Relaxed surfaces of Ba3ZnO4 (P4/mmm)

Miller indices refer to the conventional cell with roughly a = 8.2 Å, c = 9.0 Å. A slab's termination, or an adsorbate's site, needn't be the most stable one. Unless it was free, the lattice is the bulk crystal's, which may come from another functional.

A (001) slab (24 Ba, 32 O and 8 Zn atoms), relaxed in r2SCAN with the first 24 atoms held:
64
Lattice="8.1711 0 0 0 8.1711 0 0 0 31.3801" pbc="T T F"
O 2.178 0 12.44
O 5.993 0 12.44
Zn 1.945 1.945 12.44
Zn 6.226 1.945 12.44
O 0 2.178 12.44
O 0 5.993 12.44
Zn 1.945 6.226 12.44
Zn 6.226 6.226 12.44
Ba 0 0 14.201
Ba 4.086 0 14.309
Ba 0 4.086 14.309
O 2.233 2.233 14.365
O 5.938 2.233 14.365
Ba 4.086 4.086 14.399
O 2.233 5.938 14.365
O 5.938 5.938 14.365
O 0 0 16.981
O 4.086 0 16.981
Ba 2.039 2.039 16.981
Ba 6.132 2.039 16.981
O 0 4.086 16.981
O 4.086 4.086 16.981
Ba 2.039 6.132 16.981
Ba 6.132 6.132 16.981
O 4.086 0 8.02
Ba 2.05 2.05 7.964
Ba 6.121 2.05 7.964
O 0 4.086 8.02
Ba 2.05 6.121 7.964
Ba 6.121 6.121 7.964
O 0 0 8.139
O 4.086 4.086 8.057
O 2.225 2.225 10.488
O 5.946 2.225 10.488
Ba 4.086 4.086 10.541
O 2.225 5.946 10.488
O 5.946 5.946 10.488
Ba 4.086 0 10.582
Ba 0 4.086 10.582
Ba 0 0 10.693
Ba 4.086 0 19.643
O 2.216 2.216 19.582
O 5.955 2.216 19.582
Ba 0 4.086 19.643
Ba 4.086 4.086 19.614
O 2.216 5.955 19.582
O 5.955 5.955 19.582
Ba 0 0 19.736
Zn 1.984 1.984 21.519
Zn 6.187 1.984 21.519
Zn 1.984 6.187 21.519
Zn 6.187 6.187 21.519
O 2.183 0 21.569
O 5.988 0 21.569
O 0 2.183 21.569
O 0 5.988 21.569
Ba 0 0 23.188
Ba 4.086 0 23.374
O 2.332 2.332 23.376
O 5.839 2.332 23.376
Ba 0 4.086 23.374
O 2.332 5.839 23.376
O 5.839 5.839 23.376
Ba 4.086 4.086 24.021

A (112) slab (36 Ba, 48 O and 12 Zn atoms), relaxed in r2SCAN with the first 38 atoms held:
96
Lattice="11.5557 0 0 0 14.6968 0 0 0 26.51" pbc="T T F"
Zn 0 3.448 11.385
Ba 0 10.683 11.474
O 2.889 10.688 11.47
Ba 5.778 10.692 11.466
O 8.667 10.688 11.47
Zn 5.778 3.231 11.555
Ba 0 14.554 11.715
O 2.619 14.575 11.741
O 8.936 14.575 11.741
Ba 5.778 14.677 11.871
O 4.238 2.279 12.303
O 7.318 2.279 12.303
O 5.778 4.741 12.817
Ba 2.889 4.494 12.939
Ba 8.667 4.494 12.939
O 0 4.317 13.15
Zn 3.027 1.068 13.255
Zn 8.529 1.068 13.255
O 0 8.416 13.255
Ba 2.883 8.416 13.255
O 5.778 8.416 13.255
Ba 8.673 8.416 13.255
O 0 12.516 13.36
Ba 2.889 12.339 13.571
Ba 8.667 12.339 13.571
O 5.778 12.092 13.693
O 4.238 14.554 14.207
O 7.318 14.554 14.207
Ba 5.778 2.156 14.639
Ba 0 2.278 14.795
O 2.619 2.257 14.769
O 8.936 2.257 14.769
Ba 0 6.149 15.036
O 2.889 6.145 15.04
Ba 5.778 6.14 15.044
O 8.667 6.145 15.04
Zn 5.778 13.601 14.955
Zn 0 13.385 15.125
Ba 5.793 3.847 8.048
Ba 5.904 14.522 8.112
O 9.821 6.358 8.235
Ba 0.089 4.379 8.422
Zn 11.285 7.569 8.392
O 8.156 0.045 8.456
O 3.578 4.318 8.603
O 1.377 6.653 8.577
Ba 3.134 8.783 9.368
Ba 8.484 8.863 9.434
O 5.543 1.847 9.549
O 11.109 9.031 9.532
O 5.609 8.855 9.643
Zn 2.746 5.637 9.667
Zn 8.744 5.613 9.732
Ba 9.136 12.879 9.697
O 7.117 4.577 9.878
Ba 2.744 12.76 9.941
O 5.325 12.989 9.919
Ba 8.652 2.029 10.024
Ba 2.862 2.175 10.038
O 0.127 12.78 10.031
O 0.062 1.978 10.174
O 10.089 4.421 10.492
O 1.574 4.423 10.678
Ba 5.838 6.713 11.13
O 3.091 6.948 11.09
O 8.65 7.039 11.123
Ba 11.532 6.685 11.27
Ba 11.532 10.148 15.24
O 8.65 9.794 15.387
O 3.091 9.885 15.42
Ba 5.838 10.119 15.38
O 1.574 12.41 15.832
O 10.089 12.412 16.018
O 0.062 0.158 16.336
Ba 8.652 0.106 16.486
O 0.127 4.053 16.479
Ba 2.862 14.658 16.472
O 5.325 3.843 16.591
Ba 2.744 4.073 16.569
O 7.117 12.256 16.632
Ba 9.136 3.954 16.813
Zn 2.746 11.195 16.843
Zn 8.744 11.22 16.778
O 5.609 7.977 16.867
O 5.543 0.289 16.961
O 11.109 7.802 16.978
Ba 3.134 8.05 17.142
Ba 8.484 7.97 17.076
O 1.377 10.18 17.933
O 3.578 12.514 17.907
O 8.156 2.091 18.054
Zn 11.285 9.263 18.118
Ba 0.089 12.454 18.088
O 9.821 10.474 18.275
Ba 5.904 2.311 18.398
Ba 5.793 12.985 18.462

A (110) slab (24 Ba, 32 O and 8 Zn atoms), relaxed in r2SCAN with the first 30 atoms held:
64
Lattice="9.0808 0 0 0 11.5557 0 0 0 27.3557" pbc="T T F"
Ba 1.959 0 12.138
O 4.54 0 12.138
Ba 7.122 0 12.138
O 1.925 2.619 12.138
O 7.156 2.619 12.138
Ba 4.54 2.895 12.138
Zn 0 3.027 12.138
Ba 1.761 5.778 12.138
O 4.54 5.778 12.138
Ba 7.32 5.778 12.138
Zn 0 8.529 12.138
Ba 4.54 8.661 12.138
O 1.925 8.936 12.138
O 7.156 8.936 12.138
O 0 4.238 13.678
O 0 7.318 13.678
O 1.925 0 14.757
O 7.156 0 14.757
Zn 0 5.778 14.889
Ba 4.54 0 15.032
Ba 1.869 2.889 15.026
O 4.54 2.889 15.026
Ba 7.212 2.889 15.026
Ba 4.54 5.778 15.021
Ba 1.869 8.667 15.026
O 4.54 8.667 15.026
Ba 7.212 8.667 15.026
Zn 0 0 15.164
O 1.925 5.778 15.296
O 7.156 5.778 15.296
O 0 9.59 8.285
Zn 0 11.316 9.006
O 1.963 5.731 9.054
O 7.118 5.731 9.054
Zn 0 5.728 9.347
Ba 4.54 5.735 9.335
Ba 1.909 8.455 9.252
Ba 7.172 8.455 9.252
Ba 1.968 2.951 9.359
Ba 7.113 2.951 9.359
Ba 4.54 11.455 9.364
O 1.781 0.348 9.461
O 7.3 0.348 9.461
O 4.54 3.149 9.594
O 4.54 8.991 9.581
O 0 4.142 10.536
O 0 7.224 10.662
O 0 1.587 16.268
O 0 10.019 16.44
O 4.54 0.129 17.593
O 4.54 6.025 17.647
Ba 1.808 0.036 17.832
Ba 7.273 0.036 17.832
Ba 4.54 2.712 17.787
O 1.922 3.187 17.813
O 7.158 3.187 17.813
Zn 0 8.646 17.826
Ba 4.54 8.695 17.776
Ba 2.069 5.708 17.915
Ba 7.012 5.708 17.915
O 1.844 8.37 17.932
O 7.237 8.37 17.932
Zn 0 2.578 18.042
O 0 0.947 19.12

A (111) slab (36 Ba, 48 O and 12 Zn atoms), relaxed in r2SCAN with the first 38 atoms held:
96
Lattice="11.5557 0 0 5.7778 10.7631 0 0 0 30.3082" pbc="T T F"
Zn 5.778 3.083 12.659
O 5.778 8.391 12.775
Ba 8.661 8.391 12.775
O 11.556 8.391 12.775
Ba 14.45 8.391 12.775
Zn 11.556 2.935 12.891
O 11.556 4.778 13.581
Ba 2.889 4.585 13.778
Ba 8.667 4.585 13.778
O 1.54 2.285 13.913
O 10.015 2.285 13.913
O 5.778 4.488 14.036
O 8.936 10.597 14.179
Ba 11.556 10.569 14.161
O 14.175 10.597 14.179
Ba 5.778 10.736 14.267
Zn 2.751 1.458 15.212
Zn 8.804 1.458 15.212
Ba 5.778 6.843 15.207
O 8.667 6.84 15.212
Ba 11.556 6.837 15.217
O 14.445 6.84 15.212
Ba 11.556 2.944 16.157
O 3.159 3.082 16.246
O 8.397 3.082 16.246
Ba 5.778 3.111 16.264
O 11.556 9.191 16.389
O 1.54 0.631 16.512
O 10.015 0.631 16.512
Ba 8.667 9.094 16.646
Ba 14.445 9.094 16.646
O 5.778 8.902 16.844
Zn 5.778 10.744 17.533
Ba 2.883 5.289 17.65
O 5.778 5.289 17.65
Ba 8.673 5.289 17.65
O 11.556 5.289 17.65
Zn 11.556 10.597 17.766
Ba 2.864 0.759 8.093
Ba 8.692 0.759 8.093
O 11.556 0.859 8.22
O 5.778 0.818 8.337
Zn 5.778 6.125 8.354
O 4.161 5.229 8.671
O 7.394 5.229 8.671
Ba 8.837 7.472 8.914
Ba 14.274 7.472 8.914
O 5.778 7.819 9.111
Ba 11.556 2.989 9.234
O 11.556 7.529 9.204
Ba 5.778 3.038 9.334
O 2.608 2.753 9.45
O 8.948 2.753 9.45
O 8.678 9.926 10.127
O 14.433 9.926 10.127
Zn 3.117 4.499 10.188
Zn 8.439 4.499 10.188
Ba 11.556 9.917 10.216
Ba 5.778 10.002 10.212
O 8.886 6.222 11.15
O 14.225 6.222 11.15
O 11.556 1.69 11.428
Ba 5.778 6.082 11.408
Ba 11.556 6.211 11.352
O 4.228 3.807 11.649
O 7.328 3.807 11.649
Ba 2.907 1.44 11.771
Ba 8.649 1.44 11.771
O 5.778 1.263 12.044
O 5.778 1.655 18.447
Ba 2.802 1.505 18.646
Ba 8.753 1.505 18.646
O 11.556 1.683 18.845
Ba 11.556 7.623 18.936
O 10.065 9.966 18.89
O 13.047 9.966 18.89
O 8.725 7.236 19.231
O 14.386 7.236 19.231
Ba 5.778 7.828 19.254
Ba 5.778 3.948 19.847
O 2.872 3.952 19.933
O 8.684 3.952 19.933
Ba 11.556 4.019 19.906
O 7.317 10 19.939
O 15.795 10 19.939
Zn 8.877 8.98 20.119
Zn 14.234 8.98 20.119
Ba 11.556 10.675 20.929
Ba 11.556 0.467 21.102
O 5.778 6.015 21.178
Ba 8.519 6.031 21.44
Ba 14.592 6.031 21.44
O 11.556 5.916 21.515
O 10.023 8.756 21.697
O 13.088 8.756 21.697
Zn 11.556 7.685 22.036

A (210) slab (72 Ba, 96 O and 24 Zn atoms), relaxed in r2SCAN with the first 76 atoms held:
192
Lattice="18.1616 0 0 0 18.2711 0 0 0 26.7627" pbc="T T F"
Ba 1.761 3.654 11.554
O 4.54 3.654 11.554
Ba 7.32 3.654 11.554
Ba 10.842 3.654 11.554
O 13.621 3.654 11.554
Ba 16.401 3.654 11.554
Ba 1.869 12.79 11.554
O 4.54 12.79 11.554
Ba 7.212 12.79 11.554
Ba 10.949 12.79 11.554
O 13.621 12.79 11.554
Ba 16.293 12.79 11.554
O 1.925 15.616 12.212
O 7.156 15.616 12.212
O 11.006 15.616 12.212
O 16.237 15.616 12.212
Zn 0 6.264 12.424
Zn 9.081 6.264 12.424
O 0 1.706 12.528
O 9.081 1.706 12.528
Ba 4.54 6.389 12.466
Ba 13.621 6.389 12.466
Ba 4.54 15.529 12.473
Ba 13.621 15.529 12.473
O 1.925 6.651 12.553
O 7.156 6.651 12.553
O 11.006 6.651 12.553
O 16.237 6.651 12.553
Zn 0 15.487 12.598
Zn 9.081 15.487 12.598
O 0 13.643 13.26
O 9.081 13.643 13.26
Ba 1.869 0 13.381
O 4.54 0 13.381
Ba 7.212 0 13.381
Ba 10.949 0 13.381
O 13.621 0 13.381
Ba 16.293 0 13.381
Ba 1.959 9.136 13.381
O 4.54 9.136 13.381
Ba 7.122 9.136 13.381
Ba 11.04 9.136 13.381
O 13.621 9.136 13.381
Ba 16.203 9.136 13.381
O 0 4.628 13.503
O 9.081 4.628 13.503
Zn 0 2.784 14.164
Zn 9.081 2.784 14.164
O 1.925 11.62 14.21
O 7.156 11.62 14.21
O 11.006 11.62 14.21
O 16.237 11.62 14.21
O 0 16.565 14.234
O 9.081 16.565 14.234
Ba 4.54 2.743 14.289
Ba 13.621 2.743 14.289
Ba 4.54 11.882 14.297
Ba 13.621 11.882 14.297
Zn 0 12.007 14.338
Zn 9.081 12.007 14.338
O 1.925 2.655 14.551
O 7.156 2.655 14.551
O 11.006 2.655 14.551
O 16.237 2.655 14.551
Ba 1.869 5.481 15.208
O 4.54 5.481 15.208
Ba 7.212 5.481 15.208
Ba 10.949 5.481 15.208
O 13.621 5.481 15.208
Ba 16.293 5.481 15.208
Ba 1.761 14.617 15.208
O 4.54 14.617 15.208
Ba 7.32 14.617 15.208
Ba 10.842 14.617 15.208
O 13.621 14.617 15.208
Ba 16.401 14.617 15.208
Ba 1.903 2.179 8.08
Ba 7.178 2.179 8.08
Ba 1.795 10.861 8.257
Ba 7.286 10.861 8.257
O 4.54 2.198 8.461
O 4.54 11.175 8.472
O 1.896 4.587 8.559
O 7.185 4.587 8.559
O 11.108 4.926 8.738
O 16.134 4.926 8.738
O 1.764 13.929 8.746
O 7.317 13.929 8.746
O 0.244 8.892 8.772
O 8.837 8.892 8.772
Zn 9.221 4.549 8.92
Zn 18.021 4.549 8.92
Ba 4.54 4.718 8.901
Ba 13.621 4.879 8.907
Ba 4.54 13.543 8.915
Zn 9.179 13.627 8.869
Zn 18.063 13.627 8.869
Ba 13.621 13.746 9.039
O 10.975 14.114 8.969
O 16.268 14.114 8.969
O 0.032 2.738 9.682
O 9.049 2.738 9.682
Ba 1.886 7.193 9.747
Ba 7.195 7.193 9.747
Ba 10.873 7.339 9.673
Ba 16.369 7.339 9.673
Ba 2.082 16.346 9.733
Ba 6.999 16.346 9.733
O 0.042 11.976 9.846
O 9.039 11.976 9.846
Ba 11.124 16.511 9.762
Ba 16.118 16.511 9.762
O 13.621 16.121 9.886
O 13.621 7.262 9.993
O 4.54 16.317 10.004
O 4.54 7.184 10.051
O 1.815 0.553 10.284
O 7.266 0.553 10.284
Zn 9.222 10.061 10.31
Zn 18.021 10.061 10.31
Ba 4.54 0.946 10.616
Zn 9.173 1.066 10.636
Zn 18.07 1.066 10.636
O 0.06 5.606 10.601
O 9.021 5.606 10.601
Ba 4.54 9.897 10.701
O 11.086 0.577 10.756
O 16.156 0.577 10.756
Ba 13.621 9.839 10.763
O 1.893 10.047 10.841
O 7.188 10.047 10.841
Ba 13.621 1.049 10.866
O 11.031 9.918 10.958
O 16.212 9.918 10.958
O 1.95 8.353 15.805
O 7.131 8.353 15.805
O 10.974 8.224 15.922
O 16.269 8.224 15.922
Ba 4.54 17.222 15.897
Ba 4.54 8.432 15.999
O 2.005 17.694 16.006
O 7.076 17.694 16.006
Ba 13.621 8.374 16.062
Zn 0.092 17.205 16.126
Zn 8.989 17.205 16.126
Ba 13.621 17.326 16.146
O 9.141 12.665 16.162
O 18.102 12.665 16.162
Zn 0.141 8.21 16.453
Zn 8.94 8.21 16.453
O 10.895 17.718 16.479
O 16.347 17.718 16.479
O 13.621 11.087 16.712
O 13.621 1.954 16.759
O 4.54 11.009 16.77
O 4.54 2.15 16.876
O 9.123 6.295 16.917
O 18.12 6.295 16.917
Ba 2.043 1.76 17.001
Ba 7.037 1.76 17.001
Ba 11.163 1.925 17.03
Ba 16.079 1.925 17.03
Ba 10.966 11.078 17.016
Ba 16.276 11.078 17.016
Ba 1.792 10.932 17.09
Ba 7.288 10.932 17.09
O 9.113 15.533 17.081
O 18.129 15.533 17.081
Ba 4.54 4.525 17.724
O 1.894 4.158 17.794
O 7.187 4.158 17.794
Ba 13.621 4.729 17.848
Zn 0.141 13.722 17.842
Zn 8.94 13.722 17.842
Zn 0.098 4.644 17.893
Zn 8.983 4.644 17.893
Ba 4.54 13.392 17.855
Ba 13.621 13.553 17.862
O 10.845 4.342 18.017
O 16.398 4.342 18.017
O 9.325 9.38 17.99
O 17.918 9.38 17.99
O 2.028 13.345 18.024
O 7.053 13.345 18.024
O 10.977 13.684 18.204
O 16.265 13.684 18.204
O 13.621 7.096 18.291
O 13.621 16.074 18.302
Ba 10.876 7.41 18.505
Ba 16.366 7.41 18.505
Ba 10.984 16.092 18.682
Ba 16.259 16.092 18.682

A (111) slab (72 Ba, 96 O and 24 Zn atoms), relaxed in r2SCAN with the first 76 atoms held:
192
Lattice="11.5557 0 0 0 21.5262 0 0 0 30.4243" pbc="T T F"
Zn 5.778 3.083 12.659
Zn 0 13.846 12.659
O 0 8.391 12.775
Ba 2.895 8.391 12.775
O 5.778 8.391 12.775
Ba 8.661 8.391 12.775
O 0 19.154 12.775
Ba 2.883 19.154 12.775
O 5.778 19.154 12.775
Ba 8.673 19.154 12.775
Zn 0 2.935 12.891
Zn 5.778 13.698 12.891
O 0 4.778 13.581
O 5.778 15.541 13.581
Ba 2.889 4.585 13.778
Ba 8.667 4.585 13.778
Ba 2.889 15.349 13.778
Ba 8.667 15.349 13.778
O 1.54 2.285 13.913
O 10.015 2.285 13.913
O 4.238 13.048 13.913
O 7.318 13.048 13.913
O 5.778 4.488 14.036
O 0 15.252 14.036
Ba 0 10.569 14.161
O 2.619 10.597 14.179
O 8.936 10.597 14.179
Ba 5.778 21.332 14.161
O 3.159 21.36 14.179
O 8.397 21.36 14.179
Ba 5.778 10.736 14.267
Ba 0 21.499 14.267
Zn 2.751 1.458 15.212
Zn 8.804 1.458 15.212
Ba 0 6.837 15.217
O 2.889 6.84 15.212
Ba 5.778 6.843 15.207
O 8.667 6.84 15.212
Zn 3.027 12.221 15.212
Zn 8.529 12.221 15.212
Ba 0 17.606 15.207
O 2.889 17.603 15.212
Ba 5.778 17.6 15.217
O 8.667 17.603 15.212
Ba 0 2.944 16.157
O 3.159 3.082 16.246
O 8.397 3.082 16.246
Ba 5.778 13.707 16.157
O 2.619 13.845 16.246
O 8.936 13.845 16.246
Ba 5.778 3.111 16.264
Ba 0 13.874 16.264
O 0 9.191 16.389
O 5.778 19.954 16.389
O 1.54 0.631 16.512
O 10.015 0.631 16.512
O 4.238 11.394 16.512
O 7.318 11.394 16.512
Ba 2.889 9.094 16.646
Ba 8.667 9.094 16.646
Ba 2.889 19.857 16.646
Ba 8.667 19.857 16.646
O 5.778 8.902 16.844
O 0 19.665 16.844
Zn 5.778 10.744 17.533
Zn 0 21.507 17.533
O 0 5.289 17.65
Ba 2.883 5.289 17.65
O 5.778 5.289 17.65
Ba 8.673 5.289 17.65
O 0 16.052 17.65
Ba 2.895 16.052 17.65
O 5.778 16.052 17.65
Ba 8.661 16.052 17.65
Zn 0 10.597 17.766
Zn 5.778 21.36 17.766
Ba 2.987 0.814 8.05
Ba 8.569 0.814 8.05
O 0 0.85 8.183
O 5.778 0.876 8.339
Zn 5.778 6.377 8.333
Zn 0 16.737 8.397
O 5.778 8.195 8.577
O 1.56 15.692 8.713
O 9.995 15.692 8.713
O 4.247 5.415 8.86
O 7.309 5.415 8.86
Ba 3.093 18.294 8.917
Ba 8.463 18.294 8.917
Ba 2.728 7.623 8.956
Ba 8.828 7.623 8.956
O 0 18.466 9.033
Ba 0 2.957 9.194
O 5.778 18.336 9.188
Ba 5.778 3.12 9.34
O 0 7.69 9.251
Ba 5.778 13.283 9.32
O 2.64 2.817 9.406
O 8.915 2.817 9.406
Ba 0 13.794 9.514
O 2.909 20.716 9.998
O 8.647 20.716 9.998
Ba 0 20.749 10.094
Zn 3.082 4.544 10.2
Zn 8.474 4.544 10.2
Zn 2.67 15.47 10.331
Zn 8.885 15.47 10.331
Ba 5.778 20.658 10.28
Ba 5.778 9.689 10.507
Ba 0 9.813 10.516
O 4.235 14.463 10.531
O 7.321 14.463 10.531
O 2.864 9.695 10.57
O 8.691 9.695 10.57
O 2.623 6.21 11.18
O 8.932 6.21 11.18
Ba 5.778 16.686 11.213
O 2.848 17.241 11.183
O 8.708 17.241 11.183
Ba 0 6.153 11.336
O 0 1.686 11.406
Ba 5.778 5.949 11.439
Ba 0 16.964 11.443
O 1.491 14.475 11.536
O 10.065 14.475 11.536
O 4.226 3.803 11.647
O 7.33 3.803 11.647
O 5.778 12.019 11.565
Ba 2.9 1.44 11.756
Ba 8.655 1.44 11.756
Ba 2.989 12.189 11.778
Ba 8.567 12.189 11.778
O 5.778 1.273 12.029
O 0 12.019 11.984
O 5.778 1.643 18.395
O 0 12.423 18.441
Ba 2.989 12.253 18.646
Ba 8.567 12.253 18.646
Ba 2.9 1.476 18.668
Ba 8.655 1.476 18.668
O 4.226 20.64 18.777
O 7.33 20.64 18.777
O 1.491 9.968 18.888
O 10.065 9.968 18.888
O 5.778 12.423 18.859
O 0 1.23 19.018
Ba 0 7.478 18.982
Ba 5.778 18.493 18.985
Ba 0 18.289 19.088
O 2.848 7.201 19.241
O 8.708 7.201 19.241
Ba 5.778 7.757 19.211
O 2.623 18.233 19.244
O 8.932 18.233 19.244
O 4.235 9.979 19.894
O 7.321 9.979 19.894
Ba 0 14.63 19.908
O 2.864 14.748 19.855
O 8.691 14.748 19.855
Ba 5.778 14.754 19.918
Ba 5.778 3.785 20.144
Zn 2.67 8.973 20.094
Zn 8.885 8.973 20.094
Zn 3.082 19.898 20.224
Zn 8.474 19.898 20.224
Ba 0 3.693 20.33
O 2.909 3.727 20.426
O 8.647 3.727 20.426
Ba 0 10.648 20.91
O 2.64 0.099 21.018
O 8.915 0.099 21.018
Ba 5.778 11.16 21.104
Ba 5.778 21.322 21.084
O 5.778 6.106 21.236
O 0 16.753 21.174
Ba 0 21.485 21.23
O 0 5.976 21.391
Ba 3.093 6.149 21.507
Ba 8.463 6.149 21.507
Ba 2.728 16.82 21.469
Ba 8.828 16.82 21.469
O 4.247 19.028 21.564
O 7.309 19.028 21.564
O 1.56 8.75 21.711
O 9.995 8.75 21.711
O 5.778 16.247 21.847
Zn 0 7.705 22.028
O 5.778 2.04 22.085
Zn 5.778 18.065 22.091
O 0 2.066 22.241
Ba 2.987 2.102 22.374
Ba 8.569 2.102 22.374
